Relaxed point defects in Li8NbO6 (P-1)

Each is one defect in a periodic cell, named by the atoms that it adds and removes. Nearby atoms may have rearranged, and its site needn't be the most stable one. Unless it was free, the lattice is the bulk crystal's, which may come from another functional.

One O vacancy (Li64Nb8O47), relaxed in r2SCAN:
119
Lattice="-10.6645 -0.0105 -0.0119 -5.2953 9.5334 -0.0023 -5.4318 22.2123 -10.1948" pbc="T T T"
Nb -10.743 22.203 -10.192
Nb -16.062 22.252 -10.171
Li -13.251 23.894 -10.126
Li -8.067 23.936 -10.075
Li -16.035 28.692 -10.081
Li -10.752 28.731 -10.092
O -15.258 20.688 -8.972
O -9.912 20.694 -8.953
O -9.84 23.691 -8.966
O -17.933 25.472 -8.967
O -12.573 25.458 -8.972
O -14.981 27.044 -8.952
O -17.836 28.464 -8.985
O -12.497 28.471 -8.976
O -12.315 22.257 -8.939
O -6.98 22.296 -8.937
O -9.662 27.04 -8.943
Li -14.096 22.06 -8.357
Li -8.79 22.143 -8.386
Li -14.401 25.28 -8.372
Li -16.787 26.903 -8.407
Li -11.463 26.919 -8.401
Li -14.317 19.22 -8.338
Li -8.962 19.231 -8.326
Li -11.74 20.505 -8.348
Li -6.418 20.526 -8.345
Li -16.998 24.017 -8.317
Li -11.613 23.996 -8.32
Li -9.083 25.287 -8.344
Li -15.033 17.559 -6.96
Li -9.697 17.564 -6.959
Li -12.486 18.848 -6.982
Li -7.147 18.857 -6.97
Li -17.651 22.328 -6.951
Li -9.791 23.617 -6.965
Li -7.319 15.937 -6.907
Li -12.654 15.956 -6.903
Li -15.296 20.698 -6.901
Li -9.953 20.704 -6.902
Li -12.33 22.332 -6.94
Li -15.136 23.593 -6.89
O -14.452 15.806 -6.362
O -9.121 15.808 -6.362
O -17.092 20.567 -6.358
O -11.759 20.57 -6.355
O -11.615 14.399 -6.327
O -6.267 14.387 -6.322
O -11.527 17.392 -6.348
O -6.198 17.388 -6.343
O -14.25 19.145 -6.329
O -8.914 19.151 -6.321
O -14.163 22.138 -6.333
O -8.83 22.154 -6.341
Li -13.379 14.166 -5.243
Li -8.036 14.158 -5.211
Li -16.028 18.909 -5.231
Li -10.705 18.916 -5.23
Nb -13.376 11.097 -5.105
Nb -8.038 11.096 -5.097
Nb -10.694 15.881 -5.104
Nb -5.365 15.878 -5.1
Li -5.342 12.814 -4.958
Li -13.336 17.594 -4.976
Li -8.012 17.604 -4.971
Li -10.682 12.782 -4.937
O -12.55 9.584 -3.856
O -7.213 9.586 -3.856
O -12.457 12.585 -3.881
O -7.135 12.59 -3.876
O -15.193 14.356 -3.871
O -9.856 14.362 -3.865
O -12.277 15.934 -3.858
O -15.12 17.362 -3.885
O -9.786 17.37 -3.869
O -9.625 11.168 -3.847
O -4.286 11.181 -3.841
O -6.939 15.934 -3.846
Li -11.429 11.024 -3.293
Li -6.089 11.03 -3.286
Li -11.687 14.183 -3.266
Li -14.077 15.81 -3.313
Li -8.745 15.822 -3.292
Li -11.591 8.116 -3.236
Li -6.26 8.119 -3.22
Li -9.04 9.414 -3.247
Li -3.719 9.428 -3.235
Li -14.228 12.897 -3.245
Li -8.907 12.896 -3.234
Li -6.357 14.177 -3.248
Li -12.308 6.45 -1.863
Li -6.99 6.449 -1.873
Li -9.764 7.748 -1.881
Li -9.637 11.232 -1.853
Li -12.408 12.525 -1.894
Li -7.105 12.506 -1.89
Li -9.93 4.845 -1.834
Li -4.599 4.847 -1.814
Li -4.452 7.764 -1.849
Li -12.571 9.583 -1.812
Li -7.234 9.579 -1.795
Li -14.956 11.249 -1.843
O -8.884 3.309 -1.257
O -11.734 4.687 -1.267
O -6.398 4.708 -1.265
O -8.818 6.28 -1.255
O -9.049 9.476 -1.262
O -6.133 11.047 -1.255
O -3.566 3.287 -1.231
O -3.473 6.291 -1.248
O -11.531 8.038 -1.232
O -6.225 8.021 -1.231
O -14.376 9.502 -1.238
O -11.471 11.047 -1.237
Li -10.756 3.116 -0.214
Li -5.34 3.076 -0.137
Li -13.305 7.795 -0.128
Li -7.956 7.787 -0.144
Nb -7.982 4.768 -0.018
Nb -2.66 4.775 -0.001
